Relaxed structures from a DFT study of CCHCHCCHC adsorbed on Ir(111)

They can include metastable forms and reference structures, such as a clean host or a free molecule. Learned potentials proposed many of the starting structures, and made any amorphous part.

A slab (C6H3Ir96), relaxed in rev-vdW-DF2 with the first 64 atoms held:
105
Lattice="10.9144 0 0 -5.4572 9.4522 0 0 0 27.5" pbc="T T F"
Ir 1.364 0.788 6
Ir 4.093 0.788 6
Ir 6.822 0.788 6
Ir 9.55 0.788 6
Ir 0 3.151 6
Ir 2.729 3.151 6
Ir 5.457 3.151 6
Ir 8.186 3.151 6
Ir -1.364 5.514 6
Ir 1.364 5.514 6
Ir 4.093 5.514 6
Ir 6.822 5.514 6
Ir -2.729 7.877 6
Ir 0 7.877 6
Ir 2.729 7.877 6
Ir 5.457 7.877 6
Ir 0 0 8.228
Ir 2.729 0 8.228
Ir 5.457 0 8.228
Ir 8.186 0 8.228
Ir -1.364 2.363 8.228
Ir 1.364 2.363 8.228
Ir 4.093 2.363 8.228
Ir 6.822 2.363 8.228
Ir -2.729 4.726 8.228
Ir 0 4.726 8.228
Ir 2.729 4.726 8.228
Ir 5.457 4.726 8.228
Ir -4.093 7.089 8.228
Ir -1.364 7.089 8.228
Ir 1.364 7.089 8.228
Ir 4.093 7.089 8.228
Ir 0 1.575 10.456
Ir 2.729 1.575 10.456
Ir 5.457 1.575 10.456
Ir 8.186 1.575 10.456
Ir -1.364 3.938 10.456
Ir 1.364 3.938 10.456
Ir 4.093 3.938 10.456
Ir 6.822 3.938 10.456
Ir -2.729 6.301 10.456
Ir 0 6.301 10.456
Ir 2.729 6.301 10.456
Ir 5.457 6.301 10.456
Ir -4.093 8.665 10.456
Ir -1.364 8.665 10.456
Ir 1.364 8.665 10.456
Ir 4.093 8.665 10.456
Ir 1.364 0.788 12.684
Ir 4.093 0.788 12.684
Ir 6.822 0.788 12.684
Ir 9.55 0.788 12.684
Ir 0 3.151 12.684
Ir 2.729 3.151 12.684
Ir 5.457 3.151 12.684
Ir 8.186 3.151 12.684
Ir -1.364 5.514 12.684
Ir 1.364 5.514 12.684
Ir 4.093 5.514 12.684
Ir 6.822 5.514 12.684
Ir -2.729 7.877 12.684
Ir 0 7.877 12.684
Ir 2.729 7.877 12.684
Ir 5.457 7.877 12.684
Ir 2.74 0.006 14.905
Ir 5.462 0.012 14.9
Ir 1.369 2.36 14.885
Ir 4.105 2.358 14.915
Ir 6.813 2.355 14.908
Ir 9.548 2.357 14.885
Ir -2.727 4.737 14.883
Ir 0.002 4.737 14.89
Ir 2.74 4.724 14.919
Ir 5.462 4.717 14.878
Ir -1.357 7.101 14.9
Ir 1.37 7.101 14.902
Ir 4.104 7.073 14.907
Ir 6.82 7.071 14.909
Ir 2.719 9.449 14.908
Ir 5.456 9.439 14.9
Ir 0.003 1.566 17.077
Ir 2.658 1.57 17.074
Ir 8.25 1.573 17.076
Ir -1.341 3.93 17.081
Ir 1.346 3.925 17.076
Ir 4.012 3.925 17.128
Ir 6.942 3.897 17.105
Ir -2.679 6.321 17.073
Ir 0.011 6.26 17.075
Ir 2.7 6.321 17.086
Ir -4.097 8.639 17.085
Ir 4.109 8.646 17.093
Ir 5.467 6.317 17.219
Ir -1.401 8.647 17.151
Ir 1.406 8.644 17.184
Ir 5.473 1.621 17.304
C 5.562 4.639 18.327
C 0.007 9.352 18.436
C 5.117 2.354 19.149
C 4.844 3.773 19.236
C 5.219 0.09 19.83
H 4.272 4.187 20.076
C 5.004 1.409 20.195
H -0.269 8.698 20.523
H 4.779 1.708 21.223

A slab (C6H3Ir96), relaxed in rev-vdW-DF2 with the first 64 atoms held:
105
Lattice="10.9144 0 0 -5.4572 9.4522 0 0 0 27.5" pbc="T T F"
Ir 1.364 0.788 6
Ir 4.093 0.788 6
Ir 6.822 0.788 6
Ir 9.55 0.788 6
Ir 0 3.151 6
Ir 2.729 3.151 6
Ir 5.457 3.151 6
Ir 8.186 3.151 6
Ir -1.364 5.514 6
Ir 1.364 5.514 6
Ir 4.093 5.514 6
Ir 6.822 5.514 6
Ir -2.729 7.877 6
Ir 0 7.877 6
Ir 2.729 7.877 6
Ir 5.457 7.877 6
Ir 0 0 8.228
Ir 2.729 0 8.228
Ir 5.457 0 8.228
Ir 8.186 0 8.228
Ir -1.364 2.363 8.228
Ir 1.364 2.363 8.228
Ir 4.093 2.363 8.228
Ir 6.822 2.363 8.228
Ir -2.729 4.726 8.228
Ir 0 4.726 8.228
Ir 2.729 4.726 8.228
Ir 5.457 4.726 8.228
Ir -4.093 7.089 8.228
Ir -1.364 7.089 8.228
Ir 1.364 7.089 8.228
Ir 4.093 7.089 8.228
Ir 0 1.575 10.456
Ir 2.729 1.575 10.456
Ir 5.457 1.575 10.456
Ir 8.186 1.575 10.456
Ir -1.364 3.938 10.456
Ir 1.364 3.938 10.456
Ir 4.093 3.938 10.456
Ir 6.822 3.938 10.456
Ir -2.729 6.301 10.456
Ir 0 6.301 10.456
Ir 2.729 6.301 10.456
Ir 5.457 6.301 10.456
Ir -4.093 8.665 10.456
Ir -1.364 8.665 10.456
Ir 1.364 8.665 10.456
Ir 4.093 8.665 10.456
Ir 1.364 0.788 12.684
Ir 4.093 0.788 12.684
Ir 6.822 0.788 12.684
Ir 9.55 0.788 12.684
Ir 0 3.151 12.684
Ir 2.729 3.151 12.684
Ir 5.457 3.151 12.684
Ir 8.186 3.151 12.684
Ir -1.364 5.514 12.684
Ir 1.364 5.514 12.684
Ir 4.093 5.514 12.684
Ir 6.822 5.514 12.684
Ir -2.729 7.877 12.684
Ir 0 7.877 12.684
Ir 2.729 7.877 12.684
Ir 5.457 7.877 12.684
Ir 1.373 2.358 14.885
Ir 4.104 2.376 14.926
Ir 6.813 2.37 14.911
Ir 9.542 2.358 14.894
Ir 0.002 4.722 14.902
Ir 2.753 4.717 14.919
Ir 5.459 4.738 14.898
Ir 8.174 4.725 14.902
Ir -1.377 7.074 14.904
Ir 1.37 7.08 14.911
Ir 4.091 7.097 14.872
Ir 6.82 7.08 14.911
Ir -5.452 9.443 14.883
Ir -2.719 9.443 14.902
Ir 0.012 9.437 14.912
Ir 2.721 9.441 14.902
Ir 5.475 1.512 17.082
Ir 0.004 1.552 17.069
Ir 2.733 1.561 17.079
Ir 8.18 1.616 17.075
Ir -1.322 3.899 17.087
Ir 1.346 3.893 17.073
Ir 2.672 6.212 17.115
Ir -0.056 6.267 17.076
Ir -1.365 8.624 17.08
Ir -4.092 8.717 17.072
Ir 4.09 8.74 17.145
Ir 4.077 3.862 17.224
Ir 6.805 3.852 17.164
Ir -2.712 6.293 17.222
Ir 5.44 6.423 17.211
Ir 1.341 8.661 17.268
C 6.805 5.533 18.413
C 2.822 7.891 18.424
C 4.242 5.912 18.78
C 6.199 4.507 19.21
C 4.704 4.595 19.243
C 3.086 6.686 19.192
H 6.729 3.935 19.977
H 2.423 6.344 19.994
H 4.181 4.079 20.058

A slab (C6H3Ir96), relaxed in rev-vdW-DF2 with the first 64 atoms held:
105
Lattice="10.9144 0 0 -5.4572 9.4522 0 0 0 27.5" pbc="T T F"
Ir 1.364 0.788 6
Ir 4.093 0.788 6
Ir 6.822 0.788 6
Ir 9.55 0.788 6
Ir 0 3.151 6
Ir 2.729 3.151 6
Ir 5.457 3.151 6
Ir 8.186 3.151 6
Ir -1.364 5.514 6
Ir 1.364 5.514 6
Ir 4.093 5.514 6
Ir 6.822 5.514 6
Ir -2.729 7.877 6
Ir 0 7.877 6
Ir 2.729 7.877 6
Ir 5.457 7.877 6
Ir 0 0 8.228
Ir 2.729 0 8.228
Ir 5.457 0 8.228
Ir 8.186 0 8.228
Ir -1.364 2.363 8.228
Ir 1.364 2.363 8.228
Ir 4.093 2.363 8.228
Ir 6.822 2.363 8.228
Ir -2.729 4.726 8.228
Ir 0 4.726 8.228
Ir 2.729 4.726 8.228
Ir 5.457 4.726 8.228
Ir -4.093 7.089 8.228
Ir -1.364 7.089 8.228
Ir 1.364 7.089 8.228
Ir 4.093 7.089 8.228
Ir 0 1.575 10.456
Ir 2.729 1.575 10.456
Ir 5.457 1.575 10.456
Ir 8.186 1.575 10.456
Ir -1.364 3.938 10.456
Ir 1.364 3.938 10.456
Ir 4.093 3.938 10.456
Ir 6.822 3.938 10.456
Ir -2.729 6.301 10.456
Ir 0 6.301 10.456
Ir 2.729 6.301 10.456
Ir 5.457 6.301 10.456
Ir -4.093 8.665 10.456
Ir -1.364 8.665 10.456
Ir 1.364 8.665 10.456
Ir 4.093 8.665 10.456
Ir 1.364 0.788 12.684
Ir 4.093 0.788 12.684
Ir 6.822 0.788 12.684
Ir 9.55 0.788 12.684
Ir 0 3.151 12.684
Ir 2.729 3.151 12.684
Ir 5.457 3.151 12.684
Ir 8.186 3.151 12.684
Ir -1.364 5.514 12.684
Ir 1.364 5.514 12.684
Ir 4.093 5.514 12.684
Ir 6.822 5.514 12.684
Ir -2.729 7.877 12.684
Ir 0 7.877 12.684
Ir 2.729 7.877 12.684
Ir 5.457 7.877 12.684
Ir 0.008 0.005 14.914
Ir 2.724 0.007 14.905
Ir 8.193 0.002 14.877
Ir -1.351 2.347 14.91
Ir 1.354 2.355 14.903
Ir 4.083 2.353 14.898
Ir 6.811 2.353 14.881
Ir -2.719 4.717 14.887
Ir 0.002 4.713 14.906
Ir 2.723 4.714 14.903
Ir 5.45 4.721 14.89
Ir -4.086 7.088 14.885
Ir -1.35 7.091 14.898
Ir 1.38 7.101 14.915
Ir 4.095 7.096 14.917
Ir 0.017 9.45 14.903
Ir 5.426 1.591 17.074
Ir 8.163 1.662 17.103
Ir 4.136 3.95 17.074
Ir 6.831 3.94 17.076
Ir -1.393 3.967 17.078
Ir 2.738 6.249 17.081
Ir -2.711 6.288 17.077
Ir 0.026 6.304 17.087
Ir 5.492 6.272 17.077
Ir -4.028 8.589 17.072
Ir -1.328 8.648 17.09
Ir 4.173 8.585 17.128
Ir 2.781 1.534 17.154
Ir 1.366 3.963 17.183
Ir 1.357 8.644 17.222
Ir -0.039 1.55 17.302
C 8.229 0.095 18.331
C 1.464 2.393 18.433
C -0.488 0.865 19.148
C 3.882 9.367 19.24
C 1.426 2.083 19.826
H 3.817 8.664 20.08
C 0.394 1.233 20.191
H 2.174 2.478 20.518
H 0.255 0.879 21.217

A slab (C6H3Ir96), relaxed in rev-vdW-DF2 with the first 64 atoms held:
105
Lattice="10.9144 0 0 -5.4572 9.4522 0 0 0 27.5" pbc="T T F"
Ir 1.364 0.788 6
Ir 4.093 0.788 6
Ir 6.822 0.788 6
Ir 9.55 0.788 6
Ir 0 3.151 6
Ir 2.729 3.151 6
Ir 5.457 3.151 6
Ir 8.186 3.151 6
Ir -1.364 5.514 6
Ir 1.364 5.514 6
Ir 4.093 5.514 6
Ir 6.822 5.514 6
Ir -2.729 7.877 6
Ir 0 7.877 6
Ir 2.729 7.877 6
Ir 5.457 7.877 6
Ir 0 0 8.228
Ir 2.729 0 8.228
Ir 5.457 0 8.228
Ir 8.186 0 8.228
Ir -1.364 2.363 8.228
Ir 1.364 2.363 8.228
Ir 4.093 2.363 8.228
Ir 6.822 2.363 8.228
Ir -2.729 4.726 8.228
Ir 0 4.726 8.228
Ir 2.729 4.726 8.228
Ir 5.457 4.726 8.228
Ir -4.093 7.089 8.228
Ir -1.364 7.089 8.228
Ir 1.364 7.089 8.228
Ir 4.093 7.089 8.228
Ir 0 1.575 10.456
Ir 2.729 1.575 10.456
Ir 5.457 1.575 10.456
Ir 8.186 1.575 10.456
Ir -1.364 3.938 10.456
Ir 1.364 3.938 10.456
Ir 4.093 3.938 10.456
Ir 6.822 3.938 10.456
Ir -2.729 6.301 10.456
Ir 0 6.301 10.456
Ir 2.729 6.301 10.456
Ir 5.457 6.301 10.456
Ir -4.093 8.665 10.456
Ir -1.364 8.665 10.456
Ir 1.364 8.665 10.456
Ir 4.093 8.665 10.456
Ir 1.364 0.788 12.684
Ir 4.093 0.788 12.684
Ir 6.822 0.788 12.684
Ir 9.55 0.788 12.684
Ir 0 3.151 12.684
Ir 2.729 3.151 12.684
Ir 5.457 3.151 12.684
Ir 8.186 3.151 12.684
Ir -1.364 5.514 12.684
Ir 1.364 5.514 12.684
Ir 4.093 5.514 12.684
Ir 6.822 5.514 12.684
Ir -2.729 7.877 12.684
Ir 0 7.877 12.684
Ir 2.729 7.877 12.684
Ir 5.457 7.877 12.684
Ir 5.468 0.008 14.902
Ir 8.199 0.012 14.908
Ir -1.357 2.363 14.881
Ir 1.37 2.357 14.906
Ir 4.096 2.376 14.911
Ir 6.844 2.364 14.906
Ir -2.72 4.724 14.912
Ir 0.012 4.731 14.902
Ir 2.723 4.718 14.883
Ir 5.446 4.717 14.902
Ir -1.34 7.078 14.908
Ir 1.358 7.084 14.916
Ir 4.072 7.078 14.913
Ir 6.821 7.08 14.891
Ir -2.719 9.448 14.889
Ir 5.45 9.445 14.88
Ir 0.086 1.483 17.134
Ir 2.765 1.503 17.073
Ir 5.476 1.591 17.096
Ir -1.415 4.025 17.116
Ir 6.788 3.958 17.081
Ir -2.738 6.335 17.072
Ir 5.497 6.315 17.075
Ir 2.716 6.374 17.144
Ir -4.082 8.648 17.083
Ir 4.107 8.626 17.069
Ir -1.345 8.662 17.082
Ir 1.373 8.725 17.08
Ir 8.18 1.568 17.234
Ir 1.355 3.815 17.18
Ir 4.133 3.929 17.216
Ir -0.001 6.376 17.236
C -1.232 2.329 18.363
C 2.721 4.712 18.379
C 0.173 4.292 18.77
C -0.957 3.493 19.189
C 0.619 5.614 19.238
C 2.112 5.719 19.204
H -1.611 3.804 20.011
H 2.646 6.287 19.971
H 0.089 6.121 20.055

A slab (C6H3Ir96), relaxed in rev-vdW-DF2 with the first 64 atoms held:
105
Lattice="10.9144 0 0 -5.4572 9.4522 0 0 0 27.5" pbc="T T F"
Ir 1.364 0.788 6
Ir 4.093 0.788 6
Ir 6.822 0.788 6
Ir 9.55 0.788 6
Ir 0 3.151 6
Ir 2.729 3.151 6
Ir 5.457 3.151 6
Ir 8.186 3.151 6
Ir -1.364 5.514 6
Ir 1.364 5.514 6
Ir 4.093 5.514 6
Ir 6.822 5.514 6
Ir -2.729 7.877 6
Ir 0 7.877 6
Ir 2.729 7.877 6
Ir 5.457 7.877 6
Ir 0 0 8.228
Ir 2.729 0 8.228
Ir 5.457 0 8.228
Ir 8.186 0 8.228
Ir -1.364 2.363 8.228
Ir 1.364 2.363 8.228
Ir 4.093 2.363 8.228
Ir 6.822 2.363 8.228
Ir -2.729 4.726 8.228
Ir 0 4.726 8.228
Ir 2.729 4.726 8.228
Ir 5.457 4.726 8.228
Ir -4.093 7.089 8.228
Ir -1.364 7.089 8.228
Ir 1.364 7.089 8.228
Ir 4.093 7.089 8.228
Ir 0 1.575 10.456
Ir 2.729 1.575 10.456
Ir 5.457 1.575 10.456
Ir 8.186 1.575 10.456
Ir -1.364 3.938 10.456
Ir 1.364 3.938 10.456
Ir 4.093 3.938 10.456
Ir 6.822 3.938 10.456
Ir -2.729 6.301 10.456
Ir 0 6.301 10.456
Ir 2.729 6.301 10.456
Ir 5.457 6.301 10.456
Ir -4.093 8.665 10.456
Ir -1.364 8.665 10.456
Ir 1.364 8.665 10.456
Ir 4.093 8.665 10.456
Ir 1.364 0.788 12.684
Ir 4.093 0.788 12.684
Ir 6.822 0.788 12.684
Ir 9.55 0.788 12.684
Ir 0 3.151 12.684
Ir 2.729 3.151 12.684
Ir 5.457 3.151 12.684
Ir 8.186 3.151 12.684
Ir -1.364 5.514 12.684
Ir 1.364 5.514 12.684
Ir 4.093 5.514 12.684
Ir 6.822 5.514 12.684
Ir -2.729 7.877 12.684
Ir 0 7.877 12.684
Ir 2.729 7.877 12.684
Ir 5.457 7.877 12.684
Ir -1.365 2.364 14.889
Ir 1.379 2.361 14.904
Ir 4.106 2.356 14.896
Ir 6.823 2.37 14.869
Ir 0.005 4.73 14.897
Ir 2.745 4.715 14.912
Ir 5.446 4.719 14.922
Ir 8.175 4.732 14.898
Ir -1.366 7.104 14.905
Ir 1.36 7.084 14.894
Ir 4.092 7.067 14.902
Ir 6.82 7.084 14.896
Ir -5.451 9.441 14.899
Ir -0.002 9.447 14.904
Ir 2.728 9.443 14.896
Ir -2.721 9.451 14.917
Ir 5.536 1.534 17.122
Ir -0.017 1.568 17.071
Ir 8.184 1.57 17.068
Ir -1.373 3.934 17.073
Ir 1.294 3.934 17.067
Ir 6.863 3.894 17.076
Ir -2.732 6.309 17.077
Ir -0.009 6.309 17.077
Ir -4.14 8.619 17.081
Ir 1.425 8.608 17.079
Ir 4.097 8.693 17.078
Ir 2.643 1.593 17.151
Ir 2.705 6.289 17.175
Ir 5.482 6.281 17.197
Ir -1.362 8.631 17.246
Ir 4.11 3.876 17.338
C 4.18 0.831 18.392
C 4.096 5.601 18.484
C 3.728 3.136 19.169
C 3.436 1.715 19.254
C 3.849 5.394 19.874
H 2.832 1.32 20.081
C 3.617 4.075 20.224
H 3.825 6.229 20.578
H 3.38 3.767 21.246
